Relaxed point defects in Zr6Ga2C (P21/c)

Each is one defect in a periodic cell, named by the atoms that it adds and removes. Nearby atoms may have rearranged, and its site needn't be the most stable one. Unless it was free, the lattice is the bulk crystal's, which may come from another functional.

One Zr vacancy (C8Ga16Zr47), relaxed in PBEsol:
71
Lattice="-11.3978 0 -0.0045 -5.5027 7.0119 8.6222 22.4032 0 -17.2399" pbc="T T T"
Zr 10.377 0.284 -15.077
Zr 16.111 0.166 -15.024
Zr 7.397 1.372 -13.269
Zr 13.143 1.396 -13.332
C 8.243 3.473 -12.883
C 13.967 3.476 -12.894
Zr 10.197 2.31 -12.53
Zr 15.882 2.291 -12.5
Ga 8.693 0.727 -10.815
Ga 14.433 0.676 -10.759
Zr 13.374 3.248 -10.68
Zr 7.678 3.327 -10.674
Ga 10.753 4.264 -10.696
Ga 16.444 4.263 -10.683
Zr 4.714 2.038 -9.03
Zr 10.375 2.038 -9.033
Zr 9.269 5.84 -8.997
Zr 14.965 5.865 -8.994
C 11.209 7.001 -8.593
Zr 1.753 1.083 -8.228
Zr 7.461 1.147 -8.244
Zr 12.027 4.908 -8.183
Zr 6.297 4.969 -8.186
Ga 0.264 2.679 -6.529
Ga 5.989 2.73 -6.527
Zr 3.362 3.667 -6.548
Zr 9.073 3.677 -6.478
Zr -0.812 0.143 -6.413
Zr 4.963 0.134 -6.431
Ga 8.001 6.228 -6.4
Ga 2.305 6.253 -6.42
Zr 0.853 4.663 -4.773
Zr -3.752 1.406 -4.749
Zr 1.921 1.386 -4.746
Zr 6.524 4.679 -4.683
C -2.943 3.501 -4.256
C 2.766 3.463 -4.326
Zr 4.695 2.316 -3.94
Zr 3.565 5.564 -3.9
Zr -0.973 2.477 -3.799
Zr 9.305 5.549 -3.829
Ga -2.427 0.77 -2.232
Ga 3.212 0.803 -2.203
Zr 6.286 6.793 -2.199
Zr -3.673 3.231 -2.124
Zr 2.058 3.398 -2.118
Ga 5.167 4.256 -2.086
Zr 0.676 6.47 -2.11
Zr -0.778 2.238 -0.481
Zr -6.511 2.077 -0.386
Zr -1.751 5.621 -0.386
Zr 3.746 5.803 -0.378
C -0.012 0.079 -0.024
C 0.016 6.916 0.034
C -5.687 6.953 0.005
Zr -9.457 1.172 0.376
Zr -3.737 1.19 0.381
Ga 1.015 4.744 0.397
Zr -4.847 4.878 0.407
Ga -5.223 2.711 2.142
Ga -10.874 2.766 2.117
Zr -7.857 3.674 2.117
Zr -2.159 3.601 2.172
Ga -8.949 6.223 2.216
Ga -3.151 6.165 2.201
Zr -10.373 4.678 4.002
Zr -4.671 4.659 3.965
Zr -7.604 5.56 4.726
Zr -1.907 5.587 4.735
Zr -10.571 6.838 6.442
Zr -4.92 6.856 6.406

One Ga vacancy (C8Ga15Zr48), relaxed in PBEsol:
71
Lattice="-11.3978 0 -0.0045 -5.5027 7.0119 8.6222 22.4032 0 -17.2399" pbc="T T T"
Zr 10.382 0.161 -15.06
Zr 16.077 0.172 -15.079
Zr 7.391 1.406 -13.456
Zr 13.117 1.389 -13.312
C 8.259 3.423 -12.896
C 13.958 3.476 -12.929
Zr 15.913 2.298 -12.571
Zr 10.14 2.151 -12.492
Ga 14.505 0.777 -10.804
Zr 7.624 3.088 -10.718
Zr 13.377 3.303 -10.72
Ga 10.74 4.223 -10.747
Ga 16.463 4.251 -10.724
Zr 10.377 2.064 -9.064
Zr 4.703 2.098 -8.997
Zr 9.255 5.804 -9.024
Zr 14.966 5.827 -9.018
C 11.208 0.02 -8.641
Zr 1.746 1.191 -8.209
Zr 6.342 4.911 -8.247
Zr 12.013 4.906 -8.233
Zr 7.422 1.197 -8.123
Ga 0.272 2.758 -6.498
Ga 5.964 2.773 -6.478
Zr 3.367 3.729 -6.483
Zr 9.057 3.691 -6.508
Ga 2.257 6.223 -6.464
Zr -0.813 0.209 -6.419
Zr 4.894 0.189 -6.361
Ga 7.963 6.232 -6.422
Zr -3.755 1.436 -4.721
Zr 1.956 1.464 -4.72
Zr 0.845 4.733 -4.647
Zr 6.509 4.716 -4.65
C 8.459 3.533 -4.304
C 2.775 3.575 -4.28
Zr -0.999 2.377 -3.912
Zr 4.697 2.37 -3.906
Zr 9.3 5.615 -3.9
Zr 3.601 5.711 -3.857
Ga -2.48 0.782 -2.22
Ga 3.212 0.765 -2.227
Zr -3.555 3.359 -2.1
Zr 2.192 3.367 -2.077
Ga -0.43 4.339 -2.082
Ga 5.202 4.299 -2.055
Zr 6.461 6.751 -2.145
Zr 0.738 6.929 -2.124
Zr 3.738 6.01 -0.49
Zr -6.547 2.078 -0.421
Zr -0.826 2.105 -0.41
Zr -1.927 5.843 -0.347
C -0.003 7.01 0.055
Zr -9.469 1.165 0.363
Zr -3.785 1.174 0.351
Zr -4.905 4.944 0.457
Zr 0.841 4.929 0.458
Ga -10.935 2.699 2.119
Ga -5.266 2.732 2.076
Zr -7.864 3.69 2.092
Zr -2.13 3.681 2.14
Ga -8.901 6.225 2.241
Ga -3.228 6.237 2.24
Zr -10.394 4.629 3.937
Zr -4.664 4.63 3.965
Zr -1.936 5.541 4.748
Zr -7.611 5.569 4.733
Zr -10.61 6.793 6.382
Zr -4.92 6.843 6.396
C -11.21 6.994 8.583
C -5.51 7.009 8.601

One C vacancy (C7Ga16Zr48), relaxed in PBEsol:
71
Lattice="-11.3978 0 -0.0045 -5.5027 7.0119 8.6222 22.4032 0 -17.2399" pbc="T T T"
Zr 16.078 0.184 -15.05
Zr 10.365 0.181 -15.035
Zr 13.123 1.414 -13.351
Zr 7.428 1.413 -13.343
Zr 10.189 2.316 -12.569
Zr 15.881 2.336 -12.559
Ga 8.725 0.764 -10.829
Ga 14.425 0.774 -10.831
Zr 7.663 3.324 -10.716
Zr 13.344 3.327 -10.723
Ga 10.714 4.278 -10.717
Ga 16.44 4.288 -10.729
Zr 4.684 2.091 -9.043
Zr 10.378 2.088 -9.031
Zr 9.225 5.861 -8.994
Zr 14.923 5.723 -8.945
C 5.503 0 -8.622
C 11.202 0 -8.62
Zr 6.284 4.884 -8.255
Zr 1.738 1.189 -8.245
Zr 7.441 1.169 -8.245
Zr 12.024 4.926 -8.216
Ga 0.266 2.741 -6.516
Ga 5.991 2.738 -6.522
Zr 3.355 3.669 -6.511
Zr 9.034 3.702 -6.521
Ga 7.921 6.262 -6.476
Zr -0.808 0.188 -6.429
Zr 4.902 0.195 -6.42
Ga 2.251 6.231 -6.396
Zr -3.768 1.407 -4.704
Zr 1.913 1.412 -4.708
Zr 0.806 4.681 -4.677
Zr 6.519 4.687 -4.689
C 2.751 3.506 -4.311
C 8.45 3.506 -4.309
Zr -1.017 2.325 -3.934
Zr 4.697 2.331 -3.945
Zr 3.589 5.6 -3.914
Zr 9.271 5.605 -3.918
Ga 3.252 0.781 -2.226
Zr 0.601 6.817 -2.203
Zr 6.311 6.824 -2.193
Ga -2.418 0.75 -2.147
Zr -3.531 3.31 -2.101
Zr 2.148 3.342 -2.111
Ga -0.488 4.274 -2.1
Ga 5.237 4.271 -2.106
Zr -6.522 2.086 -0.406
Zr -0.781 2.128 -0.367
Zr -1.938 5.842 -0.377
Zr 3.765 5.823 -0.377
C -5.699 0 -0.002
Zr -9.42 1.289 0.323
Zr -3.723 1.151 0.371
Zr -4.875 4.924 0.409
Zr 0.819 4.921 0.421
Ga -10.937 2.724 2.107
Ga -5.211 2.734 2.095
Zr -7.841 3.685 2.1
Zr -2.16 3.688 2.094
Ga -8.922 6.238 2.209
Ga -3.222 6.248 2.207
Zr -10.379 4.676 3.936
Zr -4.687 4.696 3.946
C -8.45 3.506 4.309
C -2.751 3.506 4.311
Zr -7.62 5.597 4.728
Zr -1.925 5.599 4.72
Zr -10.575 6.828 6.428
Zr -4.862 6.831 6.412
